Relaxed structures from a DFT study of an O vacancy holding one H in amorphous InGaZnO4 of low density (5.53 g/cm³)

They can include metastable forms and reference structures, such as a clean host or a free molecule. Learned potentials proposed many of the starting structures, and made any amorphous part.

A periodic cell (Ga24HIn24O95Zn24, charge +1), relaxed in HSE06:
168
Lattice="13.1141 0 0 0 13.1141 0 0 0 13.1141" pbc="T T T"
Ga 7.246 3.403 0.046
O 5.481 2.969 0.323
O 11.371 5.949 0.435
O 11.989 0.477 0.496
In 9.34 6.285 0.458
O 11.747 10.182 0.529
O 7.834 1.662 0.615
O 3.575 5.228 0.603
O 2.266 2.273 0.737
Zn 0.524 10.252 0.681
Zn 1.89 4.165 0.824
O 6.518 9.426 0.802
O 6.019 12.14 0.843
H 0.838 7.925 0.861
Ga 5 10.514 0.899
O 8.075 4.656 1.116
In 7.819 11.065 1.124
O 2.178 12.287 1.302
Ga 4.081 6.883 1.438
O 5.937 6.75 1.645
O 9.784 0.462 1.923
Ga 2.599 0.879 1.851
In 10.768 9.126 2.019
O 4.444 1.009 2.12
Zn 4.634 3.112 2.057
Zn 12.254 5.791 2.198
O 9.3 7.561 2.172
O 9.422 10.622 2.241
Ga 11.595 0.668 2.293
Ga 8.36 1.512 2.393
O 0.829 4.647 2.44
O 12.416 7.744 2.391
O 1.294 9.738 2.398
O 4.28 10.822 2.59
Ga 2.463 11.121 2.725
O 11.755 2.427 2.879
Ga 7.58 4.465 2.953
In 7.262 7.714 2.978
O 8.874 3.077 3.241
O 3.305 6.616 3.155
In 5.415 12.638 3.174
O 1.616 1.267 3.316
Zn 0.497 2.777 3.309
O 6.014 3.683 3.332
O 6.954 11.222 3.272
O 7.139 0.808 3.548
O 3.305 3.705 3.496
Ga 2.235 5.171 3.552
Ga 0.146 8.888 3.575
O 12.323 12.782 3.599
O 11.15 5.17 3.721
Ga 10.575 3.43 3.85
O 7.974 5.944 3.906
Zn 9.823 6.588 3.854
O 5.504 8.284 3.928
O 11.693 9.848 3.916
Zn 8.76 10.912 4.034
O 2.091 11.644 4.418
O 8.032 9.076 4.505
Ga 4.402 7.049 4.59
Ga 11.555 11.514 4.675
In 6.052 10.053 4.755
In 0.915 0.174 4.966
In 4.728 3.626 5.03
O 0.463 8.212 5.238
O 9.864 11.888 5.246
Ga 6.829 1.199 5.289
O 1.682 5.513 5.269
O 4.968 11.824 5.297
O 4.995 1.587 5.385
O 0.303 2.163 5.417
O 5.079 5.641 5.6
O 10.34 7.25 5.609
O 10.478 3.365 5.71
O 3.398 8.034 5.751
Ga 1.781 7.228 6.047
Zn 3.08 11.568 6.016
O 12.765 11.848 6.046
Zn 1.353 3.726 6.147
Zn 8.791 8.391 6.125
O 7.237 2.76 6.168
Zn 11.954 8.2 6.338
In 11.035 5.342 6.396
O 7.36 12.978 6.475
Zn 3.599 1.291 6.747
O 3.129 3.238 6.747
O 5.992 9.748 6.827
O 2.136 0.091 6.895
In 12.04 2.185 6.968
O 12.742 4.175 7.066
In 9.223 12.39 7.217
In 8.926 2.984 7.275
Zn 4.322 8.816 7.259
O 7.641 7.295 7.408
O 8.897 10.026 7.364
In 5.729 11.941 7.398
In 5.897 5.986 7.464
O 10.187 1.377 7.574
O 3.534 10.555 7.612
Zn 6.105 2.172 7.732
O 11.978 6.694 7.679
Ga 12.565 11.149 7.705
O 9.463 4.91 7.763
O 1.641 7.146 7.839
O 11.912 9.419 7.816
Zn 0.401 5.635 8.149
O 4.979 0.672 8.154
O 5.391 4.014 8.192
O 10.964 11.851 8.357
In 7.257 9.424 8.475
O 12.678 1.119 8.649
Ga 8.669 6.284 8.646
O 4.671 7.349 8.562
In 3.4 3.721 8.848
Zn 10.278 9.977 8.767
O 7.558 2.663 8.975
O 0.815 11.293 8.957
In 1.468 0.393 9.135
O 1.633 4.66 9.234
Ga 2.669 10.708 9.181
O 6.479 11.219 9.19
Zn 2.759 7.446 9.341
Zn 11.757 7.631 9.348
O 8.727 13.079 9.338
O 7.039 5.692 9.392
In 10.843 0.473 9.611
O 2.93 1.905 9.717
O 9.758 7.309 9.663
Ga 6.438 4.03 9.972
O 3.07 12.232 10.046
Zn 4.63 0.392 10.146
Zn 5.853 7.154 10.199
O 7.136 8.514 10.265
O 2.38 9.219 10.254
Ga 8.003 1.545 10.428
O 9.238 10.03 10.397
Zn 7.842 11.766 10.518
Zn 0.541 10.067 10.629
O 4.633 4.3 10.652
O 12.738 6.327 10.671
O 12.061 9.075 10.752
Ga 1.131 5.34 10.867
O 6.527 0.565 11.079
O 2.592 6.531 11.118
Ga 8.804 8.164 11.054
O 0.844 0.789 11.204
O 9.742 1.571 11.164
O 11.381 12.347 11.312
O 7.447 3.34 11.361
In 2.358 2.071 11.783
Ga 3.977 5.443 11.925
O 4.997 7.032 11.874
In 10.615 10.434 11.924
O 1.61 4.049 12.021
O 3.862 0.563 12.093
O 7.975 6.853 12.177
O 0.9 11.275 12.174
Zn 2.837 11.973 12.217
Ga 12.936 12.822 12.222
In 12.066 7.496 12.28
In 3.087 8.327 12.474
O 10.091 8.33 12.494
O 8.826 11.758 12.499
O 3.777 10.312 12.69
In 9.895 0.445 12.883
In 5.679 0.896 13.07
Zn 6.452 7.62 13.074
O 0.843 8.219 13.05

A periodic cell (Ga24HIn24O95Zn24, charge +1), relaxed in r2SCAN:
168
Lattice="13.1141 0 0 0 13.1141 0 0 0 13.1141" pbc="T T T"
Ga 7.29 3.358 0.02
Zn 6.337 7.705 0.005
In 9.333 6.431 0.345
O 5.556 2.848 0.423
O 11.801 9.803 0.445
O 11.954 0.443 0.545
O 2.171 2.275 0.521
O 11.38 6.109 0.473
O 7.908 1.602 0.591
Zn 1.848 4.136 0.716
O 3.581 5.134 0.676
Zn 0.618 10.008 0.661
O 6.008 12.096 0.877
O 8.19 4.641 0.982
Ga 5.007 10.466 0.984
O 6.549 9.382 1.068
In 7.856 11.096 1.245
O 2.181 12.277 1.242
O 6.246 6.621 1.621
Ga 2.431 0.915 1.736
O 9.73 0.45 2.047
Ga 4.788 5.638 1.975
O 4.269 0.953 2.129
O 9.314 7.629 2.136
Zn 4.664 2.824 2.187
Zn 12.271 5.832 2.191
In 10.825 9.148 2.162
Ga 11.56 0.689 2.34
O 9.51 10.683 2.338
Ga 8.306 1.527 2.424
O 0.813 4.637 2.387
O 1.3 9.732 2.474
O 12.347 7.709 2.654
O 4.277 10.794 2.667
Ga 2.442 11.148 2.7
O 11.631 2.487 2.824
Ga 7.583 4.645 2.778
O 5.76 4.278 2.965
In 7.333 7.838 2.971
O 1.389 1.309 3.143
O 8.713 3.159 3.228
O 3.551 6.366 3.192
In 5.329 12.679 3.216
Zn 0.353 2.863 3.324
O 6.989 11.383 3.326
O 6.881 1.095 3.513
O 3.255 3.582 3.542
Ga 2.221 5.104 3.505
O 12.3 12.81 3.639
Ga 0.199 8.884 3.688
Ga 10.45 3.462 3.816
O 11.161 5.18 3.806
Zn 9.875 6.663 3.806
O 8.028 6 3.878
O 5.526 8.233 3.952
O 11.745 9.87 4.045
Zn 8.769 11.014 4.106
O 2.114 11.775 4.362
O 8.013 9.197 4.503
Ga 4.448 7.011 4.686
In 5.987 10.082 4.688
Ga 11.567 11.551 4.739
In 0.91 0.252 4.938
In 4.479 3.65 5.239
O 1.604 5.464 5.181
Ga 6.672 1.324 5.336
O 4.92 11.869 5.257
O 9.88 11.964 5.292
O 0.252 2.218 5.366
O 0.513 8.237 5.373
O 4.821 1.622 5.454
O 10.304 7.352 5.573
O 10.396 3.301 5.651
O 5.085 5.59 5.728
O 3.356 7.948 5.787
Zn 3.028 11.633 6.001
Ga 1.748 7.093 6.098
Zn 8.771 8.506 6.121
O 12.782 11.906 6.091
O 7.012 2.912 6.226
Zn 1.256 3.76 6.17
In 11.079 5.374 6.232
Zn 11.911 8.238 6.321
O 7.342 13.059 6.374
O 5.9 9.806 6.778
O 2.09 0.109 6.874
In 11.938 2.168 6.919
O 3.011 3.333 6.875
O 12.656 4.161 7.043
Zn 3.503 1.365 7.089
In 8.841 3.056 7.205
In 9.186 12.452 7.229
O 7.582 7.43 7.333
Zn 4.277 8.807 7.264
In 5.747 11.979 7.284
O 8.765 10.133 7.396
O 3.364 10.486 7.497
O 10.084 1.407 7.574
O 9.519 4.979 7.588
In 5.846 5.979 7.618
O 11.962 6.715 7.661
Ga 12.503 11.155 7.718
O 1.756 6.627 7.838
O 11.832 9.436 7.8
Zn 5.97 2.279 7.892
O 5.028 0.632 8.196
Zn 0.173 5.519 8.349
Ga 8.746 6.393 8.418
O 10.916 11.844 8.389
In 7.104 9.407 8.464
O 12.595 1.116 8.615
O 5.171 4.013 8.595
O 4.677 7.418 8.639
Zn 10.181 9.975 8.785
O 7.577 2.667 8.941
O 0.756 11.311 8.977
In 1.355 0.338 9.113
In 3.068 3.79 9.055
Ga 2.59 10.682 9.097
O 7.25 5.605 9.154
O 6.258 11.268 9.203
Zn 2.765 7.339 9.255
Zn 11.716 7.702 9.343
O 8.682 13.051 9.303
O 2.827 1.765 9.413
O 1.125 4.402 9.55
O 9.683 7.505 9.507
In 10.834 0.458 9.633
Ga 6.585 4.115 10.034
O 2.281 9.143 10.085
O 3.107 12.087 10.083
Zn 4.895 12.95 10.093
O 6.96 8.506 10.264
Ga 8.025 1.49 10.367
O 9.06 10.113 10.398
Zn 5.847 7.028 10.513
Zn 7.792 11.726 10.465
O 12.681 6.521 10.695
O 11.922 9.224 10.672
Zn 0.468 10.091 10.681
O 2.579 6.444 11.033
Ga 8.681 8.204 10.977
O 6.662 0.346 11.083
O 5.583 5.228 11.128
Ga 0.991 5.419 11.069
O 0.891 0.769 11.224
O 9.749 1.533 11.153
O 3.197 3.853 11.226
O 7.438 3.132 11.349
O 11.392 12.333 11.351
In 2.626 1.903 11.606
In 10.542 10.433 11.933
O 4.004 0.381 12.032
Ga 3.98 5.401 11.967
O 7.824 6.925 12.14
In 2.899 8.43 12.075
O 4.661 7.375 12.219
O 0.89 11.252 12.218
Zn 2.829 11.896 12.265
Ga 12.953 12.82 12.262
In 12.137 7.723 12.374
O 9.987 8.311 12.355
H 0.817 4.773 12.566
O 8.881 11.726 12.63
O 1.004 8.35 12.805
O 3.737 10.216 12.831
In 9.868 0.46 12.931
In 5.791 0.812 13.004

A periodic cell (Ga24HIn24O95Zn24, charge +1), relaxed in HSE06:
168
Lattice="13.1141 0 0 0 13.1141 0 0 0 13.1141" pbc="T T T"
Ga 7.313 3.343 0.018
Zn 6.324 7.737 0.001
In 9.328 6.454 0.335
O 5.597 2.787 0.436
O 11.792 9.797 0.445
O 11.932 0.447 0.543
O 2.184 2.261 0.53
O 11.367 6.125 0.455
O 7.961 1.608 0.586
Zn 1.875 4.128 0.711
O 3.603 5.138 0.659
Zn 0.609 9.995 0.666
O 6.015 12.125 0.893
O 8.191 4.654 0.959
O 6.535 9.427 1.024
Ga 4.999 10.494 0.976
In 7.853 11.091 1.243
O 2.189 12.293 1.255
O 6.241 6.673 1.624
Ga 2.435 0.922 1.77
Ga 4.809 5.648 1.953
O 9.727 0.436 2.067
O 9.313 7.628 2.137
O 4.249 0.952 2.217
Zn 4.728 2.793 2.222
Zn 12.27 5.834 2.17
In 10.819 9.147 2.152
Ga 11.549 0.686 2.345
O 9.486 10.651 2.338
Ga 8.315 1.524 2.427
O 0.835 4.637 2.383
O 1.3 9.74 2.482
O 12.339 7.716 2.638
O 4.274 10.804 2.658
Ga 2.44 11.156 2.705
O 11.618 2.477 2.838
Ga 7.604 4.641 2.757
O 5.787 4.295 2.896
In 7.346 7.815 3
O 1.384 1.323 3.164
O 8.724 3.159 3.212
O 3.569 6.356 3.178
In 5.341 12.664 3.216
Zn 0.336 2.865 3.312
O 6.98 11.369 3.333
O 6.885 1.097 3.514
Ga 2.241 5.1 3.497
O 3.285 3.592 3.568
O 12.299 12.816 3.641
Ga 0.188 8.882 3.676
Ga 10.451 3.472 3.824
O 11.169 5.174 3.774
Zn 9.894 6.653 3.803
O 8.044 5.986 3.865
O 5.544 8.223 3.974
O 11.747 9.878 4.02
Zn 8.77 10.998 4.104
O 2.121 11.797 4.359
O 8.006 9.185 4.511
Ga 4.456 6.994 4.675
In 5.988 10.075 4.69
Ga 11.574 11.549 4.732
In 0.904 0.253 4.943
O 1.635 5.452 5.178
Ga 6.695 1.35 5.331
In 4.399 3.655 5.307
O 0.503 8.211 5.349
O 4.931 11.87 5.263
O 9.888 11.944 5.293
O 0.236 2.204 5.391
O 4.858 1.672 5.54
O 10.312 7.33 5.581
O 10.399 3.341 5.66
O 5.081 5.575 5.735
O 3.359 7.922 5.766
Zn 3.027 11.637 6.006
Ga 1.749 7.09 6.081
Zn 8.772 8.489 6.124
O 12.783 11.896 6.086
O 7.078 2.907 6.231
Zn 1.234 3.761 6.167
In 11.059 5.376 6.269
Zn 11.926 8.223 6.341
O 7.364 13.071 6.359
O 5.877 9.816 6.773
O 2.08 0.106 6.882
In 11.946 2.18 6.943
O 2.973 3.323 6.913
Zn 3.491 1.349 7.142
O 12.645 4.168 7.053
In 8.864 3.064 7.229
Zn 4.255 8.804 7.244
In 9.206 12.474 7.209
O 7.571 7.415 7.329
In 5.787 12.001 7.262
O 8.752 10.126 7.396
O 3.278 10.433 7.476
O 10.101 1.419 7.557
O 9.522 4.978 7.631
In 5.831 5.975 7.62
O 11.95 6.712 7.676
Ga 12.497 11.155 7.713
O 1.734 6.667 7.827
O 11.819 9.446 7.796
Zn 5.99 2.284 7.867
O 5.049 0.625 8.198
Zn 0.184 5.527 8.347
Ga 8.725 6.392 8.432
In 7.089 9.399 8.434
O 10.913 11.857 8.372
O 12.587 1.125 8.64
O 5.157 4.001 8.592
O 4.663 7.409 8.621
Zn 10.166 9.992 8.777
O 7.58 2.672 8.947
O 0.737 11.319 8.983
In 1.335 0.334 9.136
In 3.069 3.762 9.081
O 7.228 5.595 9.139
Ga 2.564 10.677 9.088
O 6.262 11.262 9.162
Zn 2.749 7.343 9.258
O 8.694 13.066 9.276
O 2.818 1.744 9.422
Zn 11.694 7.688 9.362
O 1.147 4.417 9.549
O 9.665 7.506 9.508
In 10.834 0.446 9.639
Ga 6.573 4.113 10.031
O 2.274 9.149 10.096
O 3.092 12.075 10.07
Zn 4.876 12.951 10.075
O 6.969 8.502 10.227
Ga 8.034 1.494 10.359
O 9.063 10.13 10.409
Zn 7.789 11.725 10.402
Zn 5.829 7.045 10.502
O 12.676 6.515 10.707
O 11.92 9.223 10.681
Zn 0.46 10.101 10.694
O 2.574 6.438 11.036
Ga 8.677 8.22 10.972
O 6.684 0.331 11.067
O 5.567 5.234 11.107
Ga 0.986 5.418 11.072
O 0.901 0.766 11.243
O 9.749 1.513 11.152
O 3.202 3.83 11.235
O 7.422 3.126 11.344
O 11.403 12.324 11.339
In 2.632 1.889 11.625
In 10.542 10.435 11.938
O 4.022 0.377 12.013
Ga 3.973 5.403 11.952
O 7.822 6.961 12.145
In 2.894 8.438 12.073
O 4.653 7.393 12.195
O 0.877 11.263 12.234
O 9.988 8.318 12.344
Zn 2.82 11.897 12.266
Ga 12.943 12.826 12.267
In 12.133 7.729 12.369
H 0.807 4.759 12.561
O 8.918 11.726 12.673
O 1.004 8.35 12.796
O 3.73 10.222 12.831
In 9.861 0.466 12.943
In 5.822 0.795 12.961
